Relaxed structures from a DFT study of O3 adsorbed on bare Ni(111)

They can include metastable forms and reference structures, such as a clean host or a free molecule. Learned potentials proposed many of the starting structures, and made any amorphous part.

A slab (Ni64O3, net moment 50.3 μB), relaxed in r2SCAN+rVV10 with the first 32 atoms held:
67
Lattice="9.8011 0 0 -4.9006 8.488 0 0 0 23" pbc="T T F"
Ni 0 1.415 5
Ni 2.45 1.415 5
Ni 4.901 1.415 5
Ni 7.351 1.415 5
Ni -1.225 3.537 5
Ni 1.225 3.537 5
Ni 3.675 3.537 5
Ni 6.126 3.537 5
Ni -2.45 5.659 5
Ni 0 5.659 5
Ni 2.45 5.659 5
Ni 4.901 5.659 5
Ni -3.675 7.781 5
Ni -1.225 7.781 5
Ni 1.225 7.781 5
Ni 3.675 7.781 5
Ni 1.225 0.707 7.001
Ni 3.675 0.707 7.001
Ni 6.126 0.707 7.001
Ni 8.576 0.707 7.001
Ni 0 2.829 7.001
Ni 2.45 2.829 7.001
Ni 4.901 2.829 7.001
Ni 7.351 2.829 7.001
Ni -1.225 4.951 7.001
Ni 1.225 4.951 7.001
Ni 3.675 4.951 7.001
Ni 6.126 4.951 7.001
Ni -2.45 7.073 7.001
Ni 0 7.073 7.001
Ni 2.45 7.073 7.001
Ni 4.901 7.073 7.001
Ni 2.47 0.001 8.983
Ni -1.21 2.115 8.977
Ni 1.246 2.117 8.997
Ni 3.679 2.109 8.987
Ni 6.124 2.105 9.003
Ni -2.436 4.239 8.979
Ni 0.021 4.246 8.985
Ni 4.9 4.239 8.983
Ni 2.446 4.255 9.023
Ni -3.664 6.364 8.975
Ni -1.206 6.371 9.012
Ni 1.232 6.363 9.015
Ni 3.662 6.36 9.026
Ni -4.895 8.48 8.987
Ni 0.009 8.481 9.009
Ni 2.454 8.472 8.989
Ni 0.015 1.404 10.941
Ni -3.682 7.746 10.944
Ni 2.434 1.419 11.031
Ni 4.95 1.43 11.045
Ni 7.374 1.458 10.959
Ni -1.249 3.507 10.959
Ni 1.23 3.458 11.02
Ni 6.146 3.539 10.967
Ni 3.74 3.554 10.961
Ni -2.441 5.647 10.958
Ni -0.053 5.643 11.049
Ni 4.966 5.622 10.962
Ni -1.209 7.734 11.043
Ni 1.259 7.811 11.047
Ni 3.755 7.811 11.027
Ni 2.501 5.631 11.224
O 3.679 0.703 12.141
O 1.107 4.822 12.173
O 2.53 7.228 12.194

A slab (Ni64O3, net moment 49.8 μB), relaxed in r2SCAN+rVV10 with the first 32 atoms held:
67
Lattice="9.8011 0 0 -4.9006 8.488 0 0 0 23" pbc="T T F"
Ni 0 1.415 5
Ni 2.45 1.415 5
Ni 4.901 1.415 5
Ni 7.351 1.415 5
Ni -1.225 3.537 5
Ni 1.225 3.537 5
Ni 3.675 3.537 5
Ni 6.126 3.537 5
Ni -2.45 5.659 5
Ni 0 5.659 5
Ni 2.45 5.659 5
Ni 4.901 5.659 5
Ni -3.675 7.781 5
Ni -1.225 7.781 5
Ni 1.225 7.781 5
Ni 3.675 7.781 5
Ni 1.225 0.707 7.001
Ni 3.675 0.707 7.001
Ni 6.126 0.707 7.001
Ni 8.576 0.707 7.001
Ni 0 2.829 7.001
Ni 2.45 2.829 7.001
Ni 4.901 2.829 7.001
Ni 7.351 2.829 7.001
Ni -1.225 4.951 7.001
Ni 1.225 4.951 7.001
Ni 3.675 4.951 7.001
Ni 6.126 4.951 7.001
Ni -2.45 7.073 7.001
Ni 0 7.073 7.001
Ni 2.45 7.073 7.001
Ni 4.901 7.073 7.001
Ni -1.208 2.112 8.984
Ni 1.237 2.117 8.972
Ni 3.695 2.108 8.999
Ni 6.142 2.103 8.984
Ni -2.426 4.239 8.985
Ni 2.453 4.244 8.978
Ni 4.915 4.236 8.986
Ni 0.004 4.255 9.01
Ni -3.654 6.355 9
Ni -1.21 6.362 9.011
Ni 3.677 6.363 8.978
Ni -4.891 8.479 8.972
Ni -2.431 8.477 8.999
Ni 0.01 8.477 9.011
Ni 2.443 8.478 9.01
Ni 1.211 6.373 9.058
Ni 0.045 1.388 10.938
Ni 2.461 1.408 10.96
Ni 7.446 1.43 10.992
Ni 4.886 1.478 11.047
Ni -1.192 3.446 10.993
Ni 1.294 3.498 10.95
Ni 3.683 3.539 10.969
Ni 6.097 3.553 10.96
Ni -2.513 5.639 11.047
Ni 2.511 5.623 10.959
Ni 4.902 5.65 10.969
Ni 3.743 7.74 10.95
Ni -3.665 7.774 10.96
Ni -1.275 7.809 11.06
Ni 0.034 5.594 11.202
Ni 1.297 7.783 11.201
O 6.202 0.886 12.15
O -1.342 4.795 12.151
O -0.055 7.105 12.184

A slab (Ni64O3, net moment 40 μB), relaxed in rev-vdW-DF2 with the first 32 atoms held:
67
Lattice="9.8913 0 0 -4.9457 8.5661 0 0 0 23.2116" pbc="T T F"
Ni 0 1.428 5.046
Ni 2.472 1.428 5.046
Ni 4.946 1.428 5.046
Ni 7.419 1.428 5.046
Ni -1.236 3.57 5.046
Ni 1.236 3.57 5.046
Ni 3.709 3.57 5.046
Ni 6.182 3.57 5.046
Ni -2.473 5.711 5.046
Ni 0 5.711 5.046
Ni 2.473 5.711 5.046
Ni 4.946 5.711 5.046
Ni -3.709 7.853 5.046
Ni -1.236 7.853 5.046
Ni 1.236 7.853 5.046
Ni 3.709 7.853 5.046
Ni 1.236 0.714 7.065
Ni 3.709 0.714 7.065
Ni 6.182 0.714 7.065
Ni 8.655 0.714 7.065
Ni 0 2.855 7.065
Ni 2.472 2.855 7.065
Ni 4.946 2.855 7.065
Ni 7.419 2.855 7.065
Ni -1.236 4.997 7.065
Ni 1.236 4.997 7.065
Ni 3.709 4.997 7.065
Ni 6.182 4.997 7.065
Ni -2.473 7.138 7.065
Ni 0 7.138 7.065
Ni 2.473 7.138 7.065
Ni 4.946 7.138 7.065
Ni 2.48 0.01 9.084
Ni -1.231 2.14 9.068
Ni 1.244 2.142 9.075
Ni 3.713 2.138 9.082
Ni 6.186 2.14 9.069
Ni -2.468 4.281 9.068
Ni 0.014 4.284 9.104
Ni 2.476 4.285 9.096
Ni 4.939 4.272 9.091
Ni -3.704 6.422 9.068
Ni -1.224 6.415 9.083
Ni 1.239 6.417 9.072
Ni 3.708 6.412 9.081
Ni -4.94 8.561 9.062
Ni 0.011 8.554 9.084
Ni 2.467 8.555 9.089
Ni -1.262 7.858 11.048
Ni -0.037 1.399 11.054
Ni 4.995 1.411 11.058
Ni 7.427 1.431 11.071
Ni 1.204 3.537 11.14
Ni -1.251 3.557 11.065
Ni 6.197 3.564 11.067
Ni -2.481 5.701 11.068
Ni -0.036 5.687 11.137
Ni 2.518 5.737 11.125
Ni 4.972 5.707 11.065
Ni -3.705 7.841 11.062
Ni 1.243 7.88 11.146
Ni 3.752 7.862 11.053
Ni 2.479 1.383 11.162
Ni 3.758 3.577 11.163
O 2.487 2.846 12.245
O 1.226 6.416 12.417
O 1.247 6.398 13.742

A slab (Ni64O3, net moment 39.3 μB), relaxed in vdW-DF2 with the first 32 atoms held:
67
Lattice="10.2343 0 0 -5.1172 8.8632 0 0 0 24.0166" pbc="T T F"
Ni 0 1.478 5.221
Ni 2.558 1.478 5.221
Ni 5.118 1.478 5.221
Ni 7.676 1.478 5.221
Ni -1.279 3.693 5.221
Ni 1.279 3.693 5.221
Ni 3.837 3.693 5.221
Ni 6.397 3.693 5.221
Ni -2.558 5.909 5.221
Ni 0 5.909 5.221
Ni 2.558 5.909 5.221
Ni 5.118 5.909 5.221
Ni -3.837 8.125 5.221
Ni -1.279 8.125 5.221
Ni 1.279 8.125 5.221
Ni 3.837 8.125 5.221
Ni 1.279 0.738 7.31
Ni 3.837 0.738 7.31
Ni 6.397 0.738 7.31
Ni 8.955 0.738 7.31
Ni 0 2.954 7.31
Ni 2.558 2.954 7.31
Ni 5.118 2.954 7.31
Ni 7.676 2.954 7.31
Ni -1.279 5.17 7.31
Ni 1.279 5.17 7.31
Ni 3.837 5.17 7.31
Ni 6.397 5.17 7.31
Ni -2.558 7.386 7.31
Ni 0 7.386 7.31
Ni 2.558 7.386 7.31
Ni 5.118 7.386 7.31
Ni 0 0.008 9.364
Ni 2.559 0.015 9.388
Ni -1.27 2.235 9.391
Ni 1.286 2.239 9.417
Ni 3.825 2.221 9.389
Ni 6.396 2.219 9.367
Ni -2.553 4.429 9.377
Ni 0.013 4.437 9.417
Ni 2.546 4.429 9.433
Ni 5.095 4.426 9.398
Ni -1.254 6.63 9.412
Ni 1.272 6.629 9.394
Ni 3.824 6.635 9.387
Ni 6.395 6.647 9.368
Ni 0.004 8.853 9.383
Ni 2.55 8.858 9.388
Ni -0.022 1.435 11.434
Ni 5.176 1.456 11.415
Ni 7.679 1.48 11.43
Ni 6.388 3.696 11.427
Ni -2.615 5.932 11.415
Ni 5.128 5.91 11.436
Ni -3.843 8.11 11.429
Ni -1.317 8.131 11.412
Ni 3.887 8.146 11.423
Ni 2.572 1.386 11.543
Ni -1.36 3.667 11.512
Ni 2.635 5.902 11.545
Ni 1.277 8.195 11.528
Ni 3.9 3.715 11.551
Ni -0.08 5.956 11.817
Ni 1.218 3.485 12.379
O 1.417 6.757 12.66
O 2.846 2.764 12.754
O -0.302 4.375 12.827

A slab (Ni64O3, net moment 39.2 μB), relaxed in rev-vdW-DF2 with the first 32 atoms held:
67
Lattice="9.8913 0 0 -4.9457 8.5661 0 0 0 23.2116" pbc="T T F"
Ni 0 1.428 5.046
Ni 2.472 1.428 5.046
Ni 4.946 1.428 5.046
Ni 7.419 1.428 5.046
Ni -1.236 3.57 5.046
Ni 1.236 3.57 5.046
Ni 3.709 3.57 5.046
Ni 6.182 3.57 5.046
Ni -2.473 5.711 5.046
Ni 0 5.711 5.046
Ni 2.473 5.711 5.046
Ni 4.946 5.711 5.046
Ni -3.709 7.853 5.046
Ni -1.236 7.853 5.046
Ni 1.236 7.853 5.046
Ni 3.709 7.853 5.046
Ni 1.236 0.714 7.065
Ni 3.709 0.714 7.065
Ni 6.182 0.714 7.065
Ni 8.655 0.714 7.065
Ni 0 2.855 7.065
Ni 2.472 2.855 7.065
Ni 4.946 2.855 7.065
Ni 7.419 2.855 7.065
Ni -1.236 4.997 7.065
Ni 1.236 4.997 7.065
Ni 3.709 4.997 7.065
Ni 6.182 4.997 7.065
Ni -2.473 7.138 7.065
Ni 0 7.138 7.065
Ni 2.473 7.138 7.065
Ni 4.946 7.138 7.065
Ni 0.017 0 9.098
Ni 7.428 0.007 9.077
Ni -1.231 2.139 9.056
Ni 1.232 2.143 9.097
Ni 3.716 2.134 9.061
Ni 6.198 2.132 9.083
Ni -2.459 4.293 9.095
Ni -0.002 4.276 9.092
Ni 2.474 4.28 9.074
Ni 4.955 4.281 9.053
Ni -3.702 6.424 9.074
Ni -1.223 6.415 9.096
Ni 1.243 6.42 9.077
Ni 3.703 6.419 9.076
Ni -2.47 8.559 9.073
Ni -0.007 8.553 9.082
Ni 2.499 1.455 11.046
Ni 6.156 3.579 11.045
Ni 4.923 5.681 11.042
Ni 3.719 7.812 11.042
Ni 1.246 7.888 11.047
Ni 0.033 1.402 11.148
Ni 4.954 1.423 11.058
Ni 1.297 3.541 11.142
Ni 3.765 3.536 11.05
Ni -1.276 3.568 11.139
Ni -2.47 5.683 11.144
Ni 0.024 5.704 11.141
Ni 7.39 1.399 11.179
Ni 2.521 5.728 11.161
Ni -3.722 7.865 11.152
Ni -1.194 7.873 11.157
O -2.459 7.134 12.246
O -1.222 2.124 12.261
O 1.276 4.986 12.256

A slab (Ni64O3, net moment 39.9 μB), relaxed in vdW-DF2 with the first 32 atoms held:
67
Lattice="10.2343 0 0 -5.1172 8.8632 0 0 0 24.0166" pbc="T T F"
Ni 0 1.478 5.221
Ni 2.558 1.478 5.221
Ni 5.118 1.478 5.221
Ni 7.676 1.478 5.221
Ni -1.279 3.693 5.221
Ni 1.279 3.693 5.221
Ni 3.837 3.693 5.221
Ni 6.397 3.693 5.221
Ni -2.558 5.909 5.221
Ni 0 5.909 5.221
Ni 2.558 5.909 5.221
Ni 5.118 5.909 5.221
Ni -3.837 8.125 5.221
Ni -1.279 8.125 5.221
Ni 1.279 8.125 5.221
Ni 3.837 8.125 5.221
Ni 1.279 0.738 7.31
Ni 3.837 0.738 7.31
Ni 6.397 0.738 7.31
Ni 8.955 0.738 7.31
Ni 0 2.954 7.31
Ni 2.558 2.954 7.31
Ni 5.118 2.954 7.31
Ni 7.676 2.954 7.31
Ni -1.279 5.17 7.31
Ni 1.279 5.17 7.31
Ni 3.837 5.17 7.31
Ni 6.397 5.17 7.31
Ni -2.558 7.386 7.31
Ni 0 7.386 7.31
Ni 2.558 7.386 7.31
Ni 5.118 7.386 7.31
Ni 0.019 0.004 9.417
Ni 7.685 0.009 9.391
Ni -1.273 2.216 9.367
Ni 1.273 2.217 9.415
Ni 3.844 2.207 9.371
Ni 6.415 2.204 9.397
Ni -2.542 4.446 9.412
Ni -0.004 4.424 9.41
Ni 2.555 4.429 9.386
Ni 5.126 4.432 9.36
Ni -3.83 6.65 9.387
Ni -1.267 6.638 9.415
Ni 1.282 6.64 9.392
Ni 3.827 6.642 9.389
Ni -0.01 8.846 9.398
Ni -2.556 8.853 9.386
Ni 2.59 1.51 11.423
Ni 5.125 1.473 11.439
Ni 3.905 3.653 11.427
Ni 6.361 3.707 11.419
Ni 5.086 5.874 11.419
Ni 3.849 8.079 11.419
Ni 1.286 8.168 11.426
Ni 1.361 3.641 11.54
Ni -1.342 3.705 11.54
Ni -2.562 5.862 11.545
Ni 0.008 5.904 11.541
Ni 0.05 1.447 11.55
Ni 7.622 1.435 11.595
Ni 2.629 5.943 11.568
Ni -3.872 8.152 11.554
Ni -1.212 8.159 11.567
O -1.265 2.196 12.639
O 1.324 5.156 12.626
O -2.547 7.386 12.615
